Relaxed point defects in Ag2BeGeSe4 (I-4)

Each is one defect in a periodic cell, named by the atoms that it adds and removes. Nearby atoms may have rearranged, and its site needn't be the most stable one. Unless it was free, the lattice is the bulk crystal's, which may come from another functional.

One Ag vacancy (Ag15Be8Ge8Se32), relaxed in r2SCAN:
63
Lattice="-11.8738 0 0 0 -11.8738 0 17.8107 17.8107 10.4436" pbc="T T T"
Be -8.937 -8.934 0.034
Ag -5.937 -5.937 0
Ag 0 -5.937 0.025
Be -2.937 -2.94 0.034
Se -1.716 -1.397 1.069
Se 1.716 1.397 1.069
Se -7.71 -7.481 1.243
Se -4.163 -4.393 1.243
Se -7.69 -1.546 1.236
Se -4.184 1.546 1.236
Se -1.763 -7.487 1.256
Se 1.763 -4.387 1.256
Ag -0.089 -2.876 2.509
Ag 0.089 2.876 2.509
Ge -2.958 -5.932 2.617
Ge 2.958 -5.942 2.617
Ag -5.943 -2.976 2.623
Ge -2.951 -0.03 2.553
Ge 2.951 0.03 2.553
Ag -5.931 2.976 2.623
Se 1.433 -1.203 3.949
Se -1.433 1.203 3.949
Se -1.411 -4.707 3.969
Se 4.497 -4.742 4.005
Se -4.492 -1.2 3.977
Se 4.492 1.2 3.977
Se -4.497 4.742 4.005
Se 1.411 4.707 3.969
Ag 2.954 -2.951 5.218
Be 0 0 5.186
Be 5.937 0 5.222
Ag -2.954 2.951 5.218
Ag 2.986 2.983 5.226
Be 0 5.937 5.222
Ag 8.888 8.891 5.226
Be 5.937 5.937 5.258
Se 1.194 1.44 6.438
Se 10.679 10.434 6.438
Se 7.137 1.444 6.467
Se 4.733 4.504 6.494
Se 10.644 4.526 6.475
Se 1.229 7.348 6.475
Se 7.14 7.37 6.494
Se 4.736 10.429 6.467
Ge 11.869 2.979 7.826
Ge 11.879 8.895 7.826
Ag 2.961 11.88 7.821
Ag 8.913 11.868 7.821
Ge 5.967 2.986 7.891
Ag 8.813 5.848 7.935
Ag 3.061 6.026 7.935
Ge 5.907 8.888 7.891
Se 13.424 4.174 9.187
Se 10.324 7.7 9.187
Se 7.483 10.121 9.208
Se 13.418 10.1 9.2
Se 4.391 13.627 9.208
Se 10.33 13.647 9.2
Se 7.334 4.221 9.375
Se 4.54 7.653 9.375
Ag 11.874 5.937 10.419
Be 14.871 8.874 10.41
Be 8.877 14.873 10.41

One Ge vacancy (Ag16Be8Ge7Se32), relaxed in r2SCAN:
63
Lattice="-11.8738 0 0 0 -11.8738 0 17.8107 17.8107 10.4436" pbc="T T T"
Be -2.979 -8.99 0.037
Be -8.847 -8.901 0.013
Be -2.98 -3.032 0.102
Be -9.389 -2.611 0.44
Se -10.048 -4.536 1.039
Se -7.599 -7.374 1.111
Se -1.763 -1.506 1.195
Se -4.213 1.45 1.241
Se -1.802 -7.568 1.335
Se -4.184 -4.462 1.288
Se -7.75 -1.504 1.334
Se 1.798 1.602 1.304
Ag 0.14 -3.008 2.38
Ge 3.034 -5.946 2.602
Ag -6.003 2.923 2.581
Ge -3 -5.972 2.67
Ag -5.92 -3.003 2.657
Ge -2.946 -0.018 2.655
Ge 2.965 0.08 2.71
Ag -0.015 2.899 2.766
Se -1.461 -4.58 3.855
Se 1.365 -1.179 3.949
Se 1.391 4.852 3.92
Se 4.47 -4.695 4.037
Se -4.533 -1.183 4.002
Se -4.577 4.705 3.995
Se -1.536 1.235 4.131
Se 4.431 1.299 4.139
Be 5.923 5.951 5.241
Be -0.147 6.096 5.16
Ag 2.943 -2.839 5.26
Be -0.02 0.019 5.261
Be 5.988 0.086 5.262
Ag 8.891 8.937 5.285
Ag 2.781 3.171 5.377
Ag 9.021 3.309 5.461
Se -0.834 4.532 6.383
Se 1.203 7.441 6.42
Se 1.297 1.316 6.542
Se 7.214 1.543 6.483
Se 4.726 4.528 6.541
Se 7.17 7.323 6.492
Se 4.839 10.417 6.45
Se 10.691 10.467 6.543
Ag 9.105 5.761 7.481
Ag 8.586 11.524 7.599
Ag 2.594 5.634 7.75
Ag 2.994 11.627 7.791
Ge 5.913 2.972 7.912
Ge 5.904 8.799 7.865
Ge 11.886 8.873 7.885
Se 11.852 13.967 8.421
Se 4.275 7.594 9.121
Se 10.278 7.658 9.149
Se 7.503 4.268 9.177
Se 4.341 13.612 9.195
Se 7.366 10.019 9.319
Se 13.397 10.049 9.299
Se 13.232 15.722 9.317
Ag 11.846 12.032 10.215
Ag 11.874 5.902 10.319
Ag 5.965 6.063 10.437
Ag 17.61 11.81 10.436

Ga in place of one Ge atom (Ag32Be16GaGe15Se64, charge -1), relaxed in r2SCAN:
128
Lattice="0 -11.8738 -10.4436 -11.8738 0 -10.4436 11.8738 0 -10.4436" pbc="T T T"
Ag -0.001 -8.909 -28.713
Se -1.421 -10.686 -27.327
Ag -2.931 -8.889 -26.11
Ag 2.928 -8.909 -26.101
Se 1.194 -10.453 -24.887
Se -4.726 -10.428 -24.882
Se -1.188 -7.363 -24.892
Ag -2.933 -11.832 -23.495
Ag 2.933 -11.848 -23.535
Ge -5.936 -8.912 -23.494
Ga 0.002 -8.906 -23.486
Ge 5.935 -8.904 -23.492
Ag -2.932 -5.982 -23.538
Ag 2.937 -5.978 -23.494
Ge -0.003 -2.975 -23.486
Se -7.479 -10.118 -22.124
Se -1.556 -10.098 -22.099
Se 4.394 -10.096 -22.121
Se -4.398 -7.719 -22.119
Se 1.559 -7.712 -22.099
Se -1.538 -4.183 -22.114
Ag 5.931 -11.864 -20.915
Ag -0.007 -11.839 -20.923
Be -2.976 -8.964 -20.879
Be -8.905 -8.915 -20.875
Be 8.907 -8.898 -20.875
Be 2.977 -8.849 -20.879
Ag 0.006 -5.976 -20.928
Be -2.967 -2.982 -20.883
Be 2.973 -2.974 -20.877
Se 7.713 -10.352 -19.657
Se 1.783 -10.336 -19.662
Se -7.71 -7.463 -19.655
Se -1.778 -7.479 -19.664
Se 1.778 -4.421 -19.66
Se -1.77 -1.535 -19.665
Se -10.104 -10.348 -19.639
Se -4.209 -10.34 -19.602
Se 4.209 -7.47 -19.604
Se -4.168 -4.416 -19.647
Ge 2.966 -11.865 -18.27
Ag -5.975 -8.888 -18.26
Ag 0.002 -8.909 -18.324
Ag 5.968 -8.933 -18.27
Ge -2.965 -5.957 -18.27
Ge -8.916 -5.941 -18.264
Ge 2.983 -5.929 -18.263
Ag -0.02 -3.004 -18.323
Ge -2.957 -0.003 -18.266
Ge 2.973 -0.021 -18.267
Se -7.38 -10.688 -16.882
Se -1.429 -10.675 -16.906
Se 4.509 -10.677 -16.884
Se -10.456 -7.125 -16.886
Se -4.512 -7.137 -16.882
Se 1.429 -7.138 -16.907
Se 7.373 -7.125 -16.89
Se -7.366 -4.735 -16.9
Se -1.432 -4.747 -16.893
Se 4.507 -4.72 -16.876
Se -4.508 -1.204 -16.901
Se 1.422 -1.242 -16.936
Ag -2.964 -8.91 -15.688
Ag 2.967 -8.901 -15.691
Be 0.008 -5.939 -15.654
Ag -2.959 -2.966 -15.681
Ag 8.909 -2.991 -15.666
Ag 2.97 -2.947 -15.661
Be -5.945 -5.938 -15.647
Be 5.942 -5.931 -15.65
Be 11.822 -5.931 -15.648
Be -5.929 0.001 -15.649
Be 0.055 -0.007 -15.648
Be 5.933 -0.006 -15.65
Se -4.732 -10.435 -14.43
Se 1.203 -10.435 -14.43
Se -7.146 -7.382 -14.435
Se -1.199 -7.38 -14.428
Se 4.733 -7.379 -14.432
Se -10.679 -4.499 -14.425
Se -4.735 -4.498 -14.432
Se 1.209 -4.503 -14.419
Se 7.151 -4.512 -14.405
Se -7.138 -1.444 -14.433
Se -1.196 -1.439 -14.429
Se 4.729 -1.429 -14.403
Ag -2.968 -5.937 -13.077
Ag 2.976 -5.941 -13.07
Ge 0.001 -8.909 -13.047
Ge -5.938 -2.971 -13.046
Ge -0.002 -2.966 -13.046
Ge 5.936 -2.974 -13.047
Se -1.538 -10.107 -11.674
Se -4.395 -7.697 -11.679
Se 1.538 -7.708 -11.674
Se -7.489 -4.177 -11.694
Se -1.542 -4.173 -11.673
Se 4.397 -4.171 -11.67
Se -10.334 -1.768 -11.672
Se -4.387 -1.758 -11.697
Se 1.531 -1.762 -11.668
Se 7.475 -1.772 -11.67
Ag -5.957 -5.934 -10.467
Ag -0.002 -5.936 -10.454
Ag 5.946 -5.948 -10.467
Ag -5.913 -0.004 -10.46
Be -2.974 -2.963 -10.437
Be 2.968 -2.96 -10.438
Se -1.766 -7.464 -9.199
Se -4.181 -4.409 -9.224
Se 1.774 -4.407 -9.218
Se -7.691 -1.531 -9.222
Se -1.779 -1.52 -9.215
Se 4.172 -1.526 -9.206
Ag -5.934 -2.971 -7.852
Ag 5.94 -2.97 -7.855
Ag 0.019 -2.942 -7.882
Ge -2.974 -5.923 -7.827
Ge -2.985 -0.008 -7.82
Se -1.422 -4.701 -6.495
Se -4.507 -1.217 -6.431
Se 1.43 -1.196 -6.449
Ag 2.958 -2.979 -5.233
Be -0.007 0 -5.211
Se -1.207 -1.436 -3.975
Ag -2.975 -0.003 -2.624
Ag 2.966 -0.013 -2.632
Ag 0.008 0.001 -0.012

Ga in place of one Ge atom (Ag32Be16GaGe15Se64, charge +1), relaxed in r2SCAN:
128
Lattice="0 -11.8738 -10.4436 -11.8738 0 -10.4436 11.8738 0 -10.4436" pbc="T T T"
Se -1.433 -10.668 -27.326
Be 0.038 -11.871 -26.098
Ag 2.936 -8.913 -26.098
Se 1.215 -10.456 -24.875
Se -4.727 -10.432 -24.879
Se -1.209 -7.364 -24.887
Ag 2.958 -11.852 -23.519
Ag -2.953 -11.834 -23.483
Ga 0.001 -8.906 -23.488
Ge 5.932 -8.905 -23.492
Ag -2.933 -5.979 -23.514
Ag 2.943 -5.958 -23.475
Ge 0.003 -2.978 -23.49
Se -7.471 -10.115 -22.121
Se -1.551 -10.116 -22.091
Se 4.389 -10.097 -22.114
Se -4.393 -7.711 -22.114
Se 1.544 -7.688 -22.092
Se -1.539 -4.191 -22.112
Ag -0.018 -11.864 -20.895
Ag 5.929 -11.859 -20.897
Be -2.976 -8.954 -20.871
Be -8.908 -8.911 -20.883
Be 2.965 -8.858 -20.877
Be 8.902 -8.903 -20.884
Ag -5.926 -5.945 -20.897
Ag 0.008 -5.947 -20.89
Be -2.972 -2.976 -20.878
Be 2.965 -2.97 -20.888
Se 1.761 -10.329 -19.656
Se -7.703 -7.464 -19.655
Se -1.768 -7.482 -19.653
Se -10.115 -10.344 -19.642
Se -4.21 -10.336 -19.603
Se 7.701 -10.345 -19.649
Se 4.201 -7.472 -19.609
Se -4.176 -4.406 -19.64
Se 1.769 -4.405 -19.643
Se -1.763 -1.533 -19.646
Ge -2.978 -11.871 -18.258
Ge 2.963 -11.864 -18.276
Ag -5.969 -8.894 -18.256
Ag 0 -8.908 -18.28
Ag 5.955 -8.921 -18.266
Ag 11.862 -8.914 -18.274
Ge -8.906 -5.934 -18.27
Ge -2.967 -5.949 -18.271
Ge 2.976 -5.938 -18.258
Ag -0.012 -2.984 -18.291
Ge -2.967 -0.002 -18.263
Ge 2.964 -0.011 -18.272
Se -7.378 -10.679 -16.886
Se -1.435 -10.669 -16.893
Se 4.5 -10.665 -16.894
Se -10.452 -7.14 -16.897
Se -4.509 -7.144 -16.89
Se 1.429 -7.139 -16.895
Se 7.365 -7.128 -16.901
Se -7.369 -4.729 -16.9
Se -1.437 -4.737 -16.894
Se 4.503 -4.716 -16.878
Se -4.51 -1.206 -16.898
Se 1.419 -1.231 -16.925
Ag -2.973 -8.908 -15.661
Ag 2.966 -8.9 -15.663
Ag 8.913 -8.878 -15.661
Be -5.945 -5.935 -15.659
Be -0.001 -5.936 -15.655
Be 11.832 -5.94 -15.666
Ag -2.962 -2.963 -15.662
Ag 8.9 -2.989 -15.653
Ag 2.967 -2.948 -15.652
Be 5.937 -5.93 -15.649
Be 5.934 -0.005 -15.65
Se -4.736 -10.438 -14.422
Se 1.199 -10.439 -14.428
Se -7.159 -7.372 -14.428
Se -1.204 -7.373 -14.423
Se 4.727 -7.368 -14.422
Se -10.68 -4.511 -14.428
Se -4.735 -4.499 -14.43
Se 1.203 -4.492 -14.42
Se 7.155 -4.517 -14.393
Se -7.151 -1.436 -14.433
Se -1.204 -1.422 -14.424
Se 4.731 -1.434 -14.396
Ag -2.972 -5.938 -13.063
Ag 2.961 -5.937 -13.056
Ge -5.94 -2.965 -13.057
Ge 0 -8.908 -13.047
Ge 5.935 -8.9 -13.048
Ge -0.007 -2.958 -13.047
Ge 5.946 -2.974 -13.033
Se -1.54 -10.108 -11.675
Se -4.409 -7.697 -11.675
Se 1.535 -7.705 -11.673
Se -7.484 -4.173 -11.694
Se -1.539 -4.168 -11.677
Se 4.4 -4.179 -11.668
Se -10.342 -1.767 -11.675
Se -4.395 -1.754 -11.7
Se 7.477 -1.757 -11.664
Se 1.536 -1.745 -11.67
Ag 0 -11.873 -10.452
Ag -5.953 -5.928 -10.459
Ag -0.001 -5.933 -10.453
Be -2.974 -2.963 -10.452
Ag -5.929 -0.01 -10.454
Be 2.974 -2.96 -10.44
Se -1.765 -7.464 -9.207
Se -4.186 -4.397 -9.217
Se 1.764 -4.399 -9.208
Se -7.697 -1.536 -9.211
Se -1.779 -1.529 -9.206
Se 4.175 -1.528 -9.202
Ag 0.004 -2.955 -7.859
Ge -2.967 -5.922 -7.839
Ag -5.939 -2.967 -7.836
Ag 5.937 -2.969 -7.839
Se -1.426 -4.704 -6.487
Se 1.429 -1.202 -6.459
Se -4.507 -1.217 -6.435
Ag 2.953 -2.977 -5.224
Be -0.005 -0.004 -5.215
Be 5.933 -0.002 -5.219
Se -1.21 -1.445 -3.977
Ag -2.968 0.001 -2.616
Ag 2.962 -0.005 -2.619

Ga in place of one Ge atom (Ag32Be16GaGe15Se64, atomic moments summing to 0.7 μB), relaxed in r2SCAN:
128
Lattice="0 -11.8738 -10.4436 -11.8738 0 -10.4436 11.8738 0 -10.4436" pbc="T T T"
Ge -2.966 -11.872 -28.708
Se -1.426 -10.671 -27.326
Be -5.938 -11.871 -26.096
Ag 2.928 -8.908 -26.104
Se 1.204 -10.452 -24.879
Se -4.727 -10.424 -24.881
Se -1.202 -7.361 -24.89
Ag 2.945 -11.851 -23.521
Ag -2.948 -11.828 -23.485
Ga 0 -8.905 -23.483
Ge 5.932 -8.903 -23.493
Ag -2.931 -5.965 -23.517
Ag 2.948 -5.969 -23.484
Ge 0 -2.973 -23.492
Se -7.477 -10.113 -22.122
Se -1.555 -10.106 -22.088
Se 4.385 -10.09 -22.117
Se -4.395 -7.713 -22.117
Se 1.55 -7.696 -22.093
Se -1.535 -4.179 -22.107
Ag -0.013 -11.853 -20.901
Ag 5.924 -11.855 -20.903
Be -2.979 -8.955 -20.869
Be -8.908 -8.909 -20.88
Be 2.968 -8.848 -20.871
Ag 0.01 -5.954 -20.897
Be -2.973 -2.974 -20.875
Be 2.967 -2.966 -20.88
Se 1.767 -10.329 -19.657
Se 7.706 -10.344 -19.654
Se -7.707 -7.464 -19.655
Se -1.774 -7.476 -19.656
Se 1.777 -4.411 -19.65
Se -1.768 -1.529 -19.654
Se -10.109 -10.343 -19.644
Se -4.213 -10.337 -19.603
Se 4.203 -7.465 -19.602
Se -4.172 -4.411 -19.644
Ge -2.988 -11.871 -18.259
Ge 2.959 -11.86 -18.271
Ag -5.976 -8.89 -18.257
Ag -0.002 -8.903 -18.296
Ag 5.962 -8.923 -18.267
Ag 11.868 -8.909 -18.278
Ge -2.969 -5.95 -18.266
Ge 2.979 -5.928 -18.256
Ag -0.018 -2.995 -18.308
Ge 2.964 -0.012 -18.271
Se -7.384 -10.681 -16.883
Se -1.434 -10.67 -16.9
Se 4.501 -10.668 -16.887
Se -10.456 -7.133 -16.893
Se -4.513 -7.14 -16.884
Se 1.426 -7.132 -16.899
Se 7.368 -7.12 -16.893
Se -7.37 -4.733 -16.901
Se -1.436 -4.74 -16.891
Se 4.506 -4.715 -16.876
Se -4.511 -1.199 -16.897
Se 1.418 -1.232 -16.93
Be -0.009 -11.872 -15.653
Ag -2.969 -8.908 -15.673
Ag 2.959 -8.897 -15.682
Ag 8.93 -8.882 -15.671
Be -5.946 -5.933 -15.652
Be 11.826 -5.931 -15.657
Ag -2.963 -2.96 -15.673
Ag 8.9 -2.991 -15.665
Ag 2.968 -2.94 -15.663
Be 0.045 0 -15.65
Be 0.002 -5.932 -15.649
Be 5.935 -5.927 -15.646
Be 5.931 -0.002 -15.648
Se -4.735 -10.435 -14.427
Se 1.199 -10.434 -14.428
Se -7.154 -7.379 -14.436
Se -1.201 -7.375 -14.426
Se 4.728 -7.374 -14.428
Se -10.678 -4.506 -14.426
Se -4.736 -4.497 -14.431
Se 1.207 -4.491 -14.419
Se 7.15 -4.509 -14.397
Se -7.147 -1.438 -14.436
Se -1.203 -1.425 -14.424
Se 4.729 -1.43 -14.399
Ag -2.971 -11.871 -13.065
Ag -2.968 -5.936 -13.073
Ag 2.966 -5.937 -13.062
Ge -5.942 -2.965 -13.053
Ge -0.002 -8.906 -13.047
Ge 5.933 -8.904 -13.048
Ge -0.007 -2.958 -13.046
Ge 5.939 -2.97 -13.036
Se -1.543 -10.102 -11.674
Se -4.404 -7.694 -11.679
Se 1.534 -7.704 -11.674
Se -7.489 -4.169 -11.691
Se -1.543 -4.165 -11.673
Se 4.397 -4.171 -11.664
Se -10.341 -1.764 -11.672
Se -4.393 -1.755 -11.697
Se 1.53 -1.75 -11.667
Se 7.473 -1.76 -11.663
Ag 0 -11.867 -10.458
Ag -5.961 -5.93 -10.468
Ag -0.004 -5.932 -10.457
Ag 5.948 -5.945 -10.461
Ag -5.921 -0.004 -10.463
Be -2.971 -8.895 -10.436
Be -2.977 -2.96 -10.44
Be 2.97 -2.956 -10.434
Se -1.767 -7.461 -9.203
Se -4.186 -4.403 -9.22
Se 1.765 -4.402 -9.214
Se -7.695 -1.527 -9.216
Se -1.785 -1.518 -9.209
Se 4.169 -1.521 -9.203
Ag 0.009 -2.943 -7.874
Ge -2.974 -5.92 -7.833
Ge 2.961 -5.937 -7.827
Ag -5.937 -2.966 -7.847
Ag 5.937 -2.965 -7.849
Se -1.427 -4.701 -6.491
Se 1.424 -1.193 -6.453
Se -4.51 -1.213 -6.433
Ag 2.953 -2.975 -5.239
Se -1.212 -1.439 -3.978
Ag 2.963 -0.005 -2.628
